Relaxed structures: P-3m1 MgCl2(0001) on I-42d CuBSe2(101)

8 cells of MgCl2(0001) on 3 of CuBSe2(101), with [1-100] along [11-1]; the film is strained by +0.7% and −4.6% in the plane and +2.7% along its normal. The learned potential PET-MAD placed the film on the substrate, for up to three pairs of terminations. DFT then relaxed up to 6 Å on each side of the interface, with the rest of the substrate held and the rest of the film rigid, and the same atoms of each slab alone.

The interface (24 B, 64 Cl, 24 Cu, 32 Mg and 48 Se atoms), relaxed in r2SCAN+rVV10:
192
Lattice="-2.6367 5.4954 0 -13.1833 -5.4954 0 0 0 56" pbc="T T F"
Se -11.901 0.525 7.596
Se -6.628 0.525 7.596
Se -1.355 0.525 7.596
Se -14.73 -1.684 8.294
Se -9.457 -1.684 8.294
Se -4.183 -1.684 8.294
B -10.257 -3.503 8.479
B -7.62 1.992 8.479
B -2.347 1.992 8.479
B -10.555 -0.084 9.014
B -5.281 -0.084 9.014
B -2.645 5.412 9.014
Se -11.946 -3.863 9.409
Se -9.309 1.632 9.409
Se -4.036 1.632 9.409
Cu -13.241 -2.025 10.142
Cu -7.968 -2.025 10.142
Cu -5.331 3.471 10.142
Se -11.615 -0.426 10.768
Se -6.342 -0.426 10.768
Se -1.069 -0.426 10.768
Cu -10.543 -4.206 11.301
Cu -7.906 1.29 11.301
Cu -2.633 1.29 11.301
Se -14.504 -2.399 12.117
Se -9.231 -2.399 12.117
Se -6.594 3.096 12.117
B -10.549 -0.838 12.492
B -5.276 -0.838 12.492
B -2.639 4.658 12.492
Se -12.108 -4.635 13.06
Se -9.472 0.86 13.06
Se -4.198 0.86 13.06
B -13.183 -2.945 13.639
B -7.91 -2.945 13.639
B -5.273 2.55 13.639
Se -11.865 -1.372 14.004
Se -6.592 -1.372 14.004
Se -3.955 4.124 14.004
Cu -13.183 0.435 14.795
Cu -7.91 0.435 14.795
Cu -2.637 0.435 14.795
Se -8.985 -3.37 15.374
Se -6.348 2.125 15.374
Se -1.075 2.125 15.374
Cu -10.547 -1.68 15.952
Cu -5.273 -1.68 15.952
Cu -2.637 3.815 15.952
Se -14.502 0.127 16.744
Se -9.228 0.127 16.744
Se -3.955 0.127 16.744
B -13.183 -3.795 17.109
B -10.547 1.7 17.109
B -5.273 1.7 17.109
Se -12.108 -2.105 17.687
Se -6.835 -2.105 17.687
Se -4.198 3.39 17.687
B -13.183 -0.415 18.265
B -7.91 -0.415 18.265
B -2.637 -0.415 18.265
Se -11.865 1.158 18.63
Se -6.592 1.158 18.63
Se -1.318 1.158 18.63
Cu -10.547 -2.53 19.422
Cu -7.91 2.965 19.422
Cu -2.637 2.965 19.422
Se -14.258 -0.84 19.996
Se -8.983 -0.84 19.997
Se -3.712 -0.84 19.997
Cu -13.198 -4.67 20.579
Cu -10.561 0.826 20.581
Cu -5.29 0.825 20.581
Se -11.887 -2.851 21.343
Se -9.246 2.641 21.348
Se -3.976 2.642 21.343
B -13.178 -1.276 21.726
B -7.905 -1.279 21.727
B -5.268 4.218 21.725
Se -12.117 0.421 22.307
Se -6.839 0.416 22.312
Se -1.568 0.417 22.305
B -10.623 -3.401 22.891
B -7.977 2.09 22.897
B -2.703 2.096 22.887
Se -14.577 -1.779 23.218
Se -9.313 -1.774 23.217
Se -6.668 3.717 23.221
Cu -12.958 -5.201 23.788
Cu -10.322 0.31 23.79
Cu -5.043 0.302 23.8
Cu -13.152 -2.783 24.621
Cu -7.848 -2.749 24.594
Cu -5.215 2.73 24.606
Se -11.243 -3.894 24.779
Se -8.601 1.602 24.787
Se -3.315 1.606 24.779
Cl -13.885 -3.547 27.782
Cl -10.581 -2.169 27.829
Cl -7.297 -0.804 27.789
Cl -13.553 -0.13 27.817
Cl -10.284 1.25 27.823
Cl -6.938 2.634 27.815
Cl -3.678 4.009 27.8
Cl -4.016 0.545 27.852
Mg -12.995 -5.384 29.188
Mg -9.706 -4.008 29.221
Mg -6.403 -2.629 29.183
Mg -12.662 -1.947 29.207
Mg -3.102 -1.267 29.236
Mg -9.369 -0.575 29.214
Mg -6.08 0.795 29.218
Mg -2.78 2.177 29.19
Cl -11.784 -3.78 30.602
Cl -8.47 -2.399 30.607
Cl -14.744 -1.72 30.594
Cl -5.194 -1.04 30.614
Cl -11.449 -0.342 30.618
Cl -1.874 0.356 30.6
Cl -8.151 1.038 30.596
Cl -4.844 2.403 30.616
Cl -13.084 -5.409 33.726
Cl -9.788 -4.035 33.726
Cl -6.493 -2.661 33.726
Cl -12.755 -1.974 33.726
Cl -3.197 -1.287 33.726
Cl -9.459 -0.6 33.726
Cl -6.163 0.774 33.726
Cl -2.867 2.148 33.726
Mg -11.864 -3.801 35.125
Mg -8.568 -2.427 35.125
Mg -14.83 -1.741 35.125
Mg -5.273 -1.054 35.125
Mg -11.534 -0.367 35.125
Mg -1.977 0.32 35.125
Mg -8.239 1.007 35.125
Mg -4.943 2.381 35.125
Cl -13.941 -3.57 36.524
Cl -10.645 -2.196 36.524
Cl -7.349 -0.822 36.524
Cl -13.611 -0.135 36.524
Cl -4.053 0.552 36.524
Cl -10.315 1.239 36.524
Cl -7.019 2.613 36.524
Cl -3.724 3.987 36.524
Cl -13.084 -5.409 39.73
Cl -9.788 -4.035 39.73
Cl -6.493 -2.661 39.73
Cl -12.755 -1.974 39.73
Cl -3.197 -1.287 39.73
Cl -9.459 -0.6 39.73
Cl -6.163 0.774 39.73
Cl -2.867 2.148 39.73
Mg -11.864 -3.801 41.129
Mg -8.568 -2.427 41.129
Mg -14.83 -1.741 41.129
Mg -5.273 -1.054 41.129
Mg -11.534 -0.367 41.129
Mg -1.977 0.32 41.129
Mg -8.239 1.007 41.129
Mg -4.943 2.381 41.129
Cl -13.941 -3.57 42.528
Cl -10.645 -2.196 42.528
Cl -7.349 -0.822 42.528
Cl -13.611 -0.135 42.528
Cl -4.053 0.552 42.528
Cl -10.315 1.239 42.528
Cl -7.019 2.613 42.528
Cl -3.724 3.987 42.528
Cl -12.995 -5.39 45.632
Cl -9.7 -4.016 45.632
Cl -6.404 -2.642 45.632
Cl -12.666 -1.955 45.632
Cl -3.108 -1.268 45.632
Cl -9.37 -0.581 45.632
Cl -6.074 0.793 45.632
Cl -2.778 2.167 45.632
Mg -11.775 -3.782 47.022
Mg -8.479 -2.408 47.022
Mg -14.742 -1.721 47.022
Mg -5.184 -1.034 47.022
Mg -11.446 -0.347 47.022
Mg -1.888 0.34 47.022
Mg -8.15 1.027 47.022
Mg -4.854 2.401 47.022
Cl -13.849 -3.55 48.424
Cl -10.553 -2.176 48.424
Cl -7.257 -0.802 48.424
Cl -13.519 -0.115 48.424
Cl -3.961 0.572 48.424
Cl -10.223 1.259 48.424
Cl -6.927 2.633 48.424
Cl -3.632 4.007 48.424

The strained slab of P-3m1 MgCl2(0001) alone (64 Cl and 32 Mg atoms), relaxed in r2SCAN+rVV10:
96
Lattice="-2.6367 5.4954 0 -13.1833 -5.4954 0 0 0 34.56" pbc="T T F"
Cl -13.899 -3.571 6.965
Cl -10.602 -2.201 6.966
Cl -7.305 -0.829 6.965
Cl -13.567 -0.14 6.966
Cl -4.009 0.549 6.966
Cl -10.271 1.234 6.965
Cl -6.976 2.608 6.966
Cl -3.678 3.98 6.966
Mg -13.006 -5.4 8.367
Mg -9.711 -4.027 8.369
Mg -6.415 -2.653 8.368
Mg -12.677 -1.965 8.369
Mg -3.119 -1.279 8.369
Mg -9.382 -0.593 8.368
Mg -6.086 0.781 8.367
Mg -2.79 2.155 8.368
Cl -11.783 -3.794 9.761
Cl -8.486 -2.422 9.761
Cl -14.75 -1.735 9.759
Cl -5.191 -1.048 9.761
Cl -11.453 -0.361 9.764
Cl -1.895 0.328 9.761
Cl -8.159 1.011 9.759
Cl -4.861 2.387 9.761
Cl -13.082 -5.418 12.897
Cl -9.786 -4.044 12.897
Cl -6.49 -2.671 12.897
Cl -12.752 -1.984 12.897
Cl -3.194 -1.297 12.897
Cl -9.456 -0.61 12.897
Cl -6.16 0.764 12.897
Cl -2.865 2.138 12.897
Mg -11.861 -3.811 14.296
Mg -8.566 -2.437 14.296
Mg -14.828 -1.75 14.296
Mg -5.27 -1.063 14.296
Mg -11.532 -0.377 14.296
Mg -1.974 0.31 14.296
Mg -8.236 0.997 14.296
Mg -4.94 2.371 14.296
Cl -13.938 -3.579 15.695
Cl -10.642 -2.206 15.695
Cl -7.346 -0.832 15.695
Cl -13.609 -0.145 15.695
Cl -4.051 0.542 15.695
Cl -10.313 1.229 15.695
Cl -7.017 2.603 15.695
Cl -3.721 3.977 15.695
Cl -13.082 -5.418 18.902
Cl -9.786 -4.044 18.902
Cl -6.49 -2.671 18.902
Cl -12.752 -1.984 18.902
Cl -3.194 -1.297 18.902
Cl -9.456 -0.61 18.902
Cl -6.16 0.764 18.902
Cl -2.865 2.138 18.902
Mg -11.861 -3.811 20.3
Mg -8.566 -2.437 20.3
Mg -14.828 -1.75 20.3
Mg -5.27 -1.063 20.3
Mg -11.532 -0.377 20.3
Mg -1.974 0.31 20.3
Mg -8.236 0.997 20.3
Mg -4.94 2.371 20.3
Cl -13.938 -3.579 21.7
Cl -10.642 -2.206 21.7
Cl -7.346 -0.832 21.7
Cl -13.609 -0.145 21.7
Cl -4.051 0.542 21.7
Cl -10.313 1.229 21.7
Cl -7.017 2.603 21.7
Cl -3.721 3.977 21.7
Cl -12.993 -5.399 24.804
Cl -9.697 -4.025 24.804
Cl -6.401 -2.652 24.804
Cl -12.663 -1.965 24.804
Cl -3.105 -1.278 24.804
Cl -9.367 -0.591 24.804
Cl -6.072 0.783 24.804
Cl -2.776 2.157 24.804
Mg -11.773 -3.792 26.193
Mg -8.477 -2.418 26.193
Mg -14.739 -1.731 26.193
Mg -5.181 -1.044 26.193
Mg -11.443 -0.357 26.193
Mg -1.885 0.33 26.193
Mg -8.147 1.017 26.193
Mg -4.851 2.391 26.193
Cl -13.846 -3.559 27.595
Cl -10.55 -2.186 27.595
Cl -7.254 -0.812 27.595
Cl -13.517 -0.125 27.595
Cl -3.959 0.562 27.595
Cl -10.221 1.249 27.595
Cl -6.925 2.623 27.595
Cl -3.629 3.997 27.595

The interface (24 B, 64 Cl, 24 Cu, 32 Mg and 48 Se atoms), relaxed in r2SCAN+rVV10:
192
Lattice="-2.6367 5.4954 0 -13.1833 -5.4954 0 0 0 56" pbc="T T F"
Se -11.225 -2.84 7.551
Se -8.588 2.655 7.551
Se -3.315 2.655 7.551
Cu -13.1 -3.973 7.821
Cu -10.464 1.523 7.821
Cu -5.19 1.523 7.821
Cu -12.933 -1.572 8.603
Cu -7.66 -1.572 8.603
Cu -5.023 3.924 8.603
Se -11.939 0.511 9.153
Se -6.666 0.511 9.153
Se -1.393 0.511 9.153
B -10.606 -3.339 9.452
B -7.97 2.156 9.452
B -2.696 2.156 9.452
Se -14.748 -1.676 10.081
Se -9.474 -1.676 10.081
Se -4.201 -1.676 10.081
B -13.181 -5.471 10.65
B -10.544 0.025 10.65
B -5.271 0.025 10.65
Se -11.88 -3.896 11.017
Se -9.243 1.599 11.017
Se -3.97 1.599 11.017
Cu -13.186 -2.085 11.806
Cu -7.912 -2.085 11.806
Cu -5.276 3.41 11.806
Se -11.621 -0.406 12.381
Se -6.348 -0.406 12.381
Se -1.075 -0.406 12.381
Cu -10.547 -4.21 12.956
Cu -7.91 1.285 12.956
Cu -2.637 1.285 12.956
Se -14.502 -2.403 13.748
Se -9.228 -2.403 13.748
Se -6.592 3.092 13.748
B -10.547 -0.83 14.113
B -5.273 -0.83 14.113
B -2.637 4.666 14.113
Se -12.108 -4.635 14.691
Se -9.472 0.86 14.691
Se -4.198 0.86 14.691
B -13.183 -2.945 15.269
B -7.91 -2.945 15.269
B -5.273 2.55 15.269
Se -11.865 -1.372 15.634
Se -6.592 -1.372 15.634
Se -3.955 4.124 15.634
Cu -13.183 0.435 16.426
Cu -7.91 0.435 16.426
Cu -2.637 0.435 16.426
Se -8.985 -3.37 17.004
Se -6.348 2.125 17.004
Se -1.075 2.125 17.004
Cu -10.547 -1.68 17.583
Cu -5.273 -1.68 17.583
Cu -2.637 3.815 17.583
Se -14.502 0.127 18.374
Se -9.228 0.127 18.374
Se -3.955 0.127 18.374
B -13.183 -3.795 18.739
B -10.547 1.7 18.739
B -5.273 1.7 18.739
Se -12.108 -2.105 19.318
Se -6.835 -2.105 19.318
Se -4.198 3.39 19.318
B -13.196 -0.411 19.886
B -7.921 -0.41 19.885
B -2.648 -0.41 19.887
Se -11.877 1.151 20.261
Se -6.601 1.151 20.263
Se -1.33 1.151 20.264
Cu -10.561 -2.547 21.106
Cu -7.922 2.951 21.107
Cu -2.652 2.951 21.108
Se -14.262 -0.82 21.605
Se -8.991 -0.82 21.601
Se -3.714 -0.82 21.608
Cu -10.638 0.773 22.246
Cu -13.277 -4.724 22.254
Cu -5.359 0.777 22.251
Se -11.98 -2.89 22.956
Se -9.348 2.609 22.951
Se -4.066 2.611 22.966
B -13.203 -1.171 23.346
B -7.935 -1.169 23.341
B -5.297 4.325 23.355
B -10.268 -3.253 23.827
B -7.64 2.246 23.828
B -2.358 2.248 23.845
Se -12.117 0.418 24.091
Se -6.852 0.421 24.087
Se -1.574 0.421 24.102
Se -14.539 -1.794 24.75
Se -9.277 -1.799 24.737
Se -6.648 3.694 24.746
Cl -12.675 -4.979 27.816
Cl -9.378 -3.618 27.839
Cl -6.083 -2.229 27.814
Cl -12.328 -1.546 27.818
Cl -9.044 -0.156 27.839
Cl -5.743 1.209 27.828
Cl -2.766 -0.85 27.864
Cl -2.473 2.559 27.851
Mg -11.45 -3.378 29.22
Mg -8.155 -2 29.219
Mg -14.414 -1.313 29.206
Mg -4.86 -0.621 29.223
Mg -11.121 0.057 29.235
Mg -7.823 1.441 29.225
Mg -1.557 0.745 29.252
Mg -4.533 2.804 29.253
Cl -13.519 -3.136 30.621
Cl -10.228 -1.772 30.624
Cl -6.933 -0.395 30.619
Cl -13.201 0.286 30.621
Cl -3.643 0.975 30.646
Cl -9.9 1.672 30.625
Cl -6.614 3.042 30.63
Cl -3.292 4.412 30.636
Cl -11.558 -3.43 33.749
Cl -8.262 -2.056 33.749
Cl -14.524 -1.369 33.749
Cl -4.966 -0.682 33.749
Cl -11.228 0.005 33.749
Cl -1.671 0.692 33.749
Cl -7.933 1.379 33.749
Cl -4.637 2.753 33.749
Mg -13.634 -3.196 35.148
Mg -10.338 -1.822 35.148
Mg -7.042 -0.449 35.148
Mg -13.304 0.238 35.148
Mg -3.746 0.925 35.148
Mg -10.008 1.612 35.148
Mg -6.712 2.986 35.148
Mg -3.417 4.36 35.148
Cl -12.744 -5.025 36.547
Cl -9.448 -3.651 36.547
Cl -6.152 -2.278 36.547
Cl -12.414 -1.591 36.547
Cl -2.857 -0.904 36.547
Cl -9.119 -0.217 36.547
Cl -5.823 1.157 36.547
Cl -2.527 2.531 36.547
Cl -11.558 -3.43 39.753
Cl -8.262 -2.056 39.753
Cl -14.524 -1.369 39.753
Cl -4.966 -0.682 39.753
Cl -11.228 0.005 39.753
Cl -1.671 0.692 39.753
Cl -7.933 1.379 39.753
Cl -4.637 2.753 39.753
Mg -13.634 -3.196 41.152
Mg -10.338 -1.822 41.152
Mg -7.042 -0.449 41.152
Mg -13.304 0.238 41.152
Mg -3.746 0.925 41.152
Mg -10.008 1.612 41.152
Mg -6.712 2.986 41.152
Mg -3.417 4.36 41.152
Cl -12.744 -5.025 42.551
Cl -9.448 -3.651 42.551
Cl -6.152 -2.278 42.551
Cl -12.414 -1.591 42.551
Cl -2.857 -0.904 42.551
Cl -9.119 -0.217 42.551
Cl -5.823 1.157 42.551
Cl -2.527 2.531 42.551
Cl -11.469 -3.411 45.656
Cl -8.173 -2.037 45.656
Cl -14.435 -1.35 45.656
Cl -4.878 -0.663 45.656
Cl -11.14 0.024 45.656
Cl -1.582 0.711 45.656
Cl -7.844 1.398 45.656
Cl -4.548 2.772 45.656
Mg -13.545 -3.177 47.045
Mg -10.249 -1.803 47.045
Mg -6.953 -0.429 47.045
Mg -13.215 0.258 47.045
Mg -3.657 0.945 47.045
Mg -9.919 1.632 47.045
Mg -6.624 3.006 47.045
Mg -3.328 4.38 47.045
Cl -12.652 -5.005 48.447
Cl -9.356 -3.631 48.447
Cl -6.06 -2.258 48.447
Cl -12.322 -1.571 48.447
Cl -2.765 -0.884 48.447
Cl -9.027 -0.197 48.447
Cl -5.731 1.177 48.447
Cl -2.435 2.551 48.447
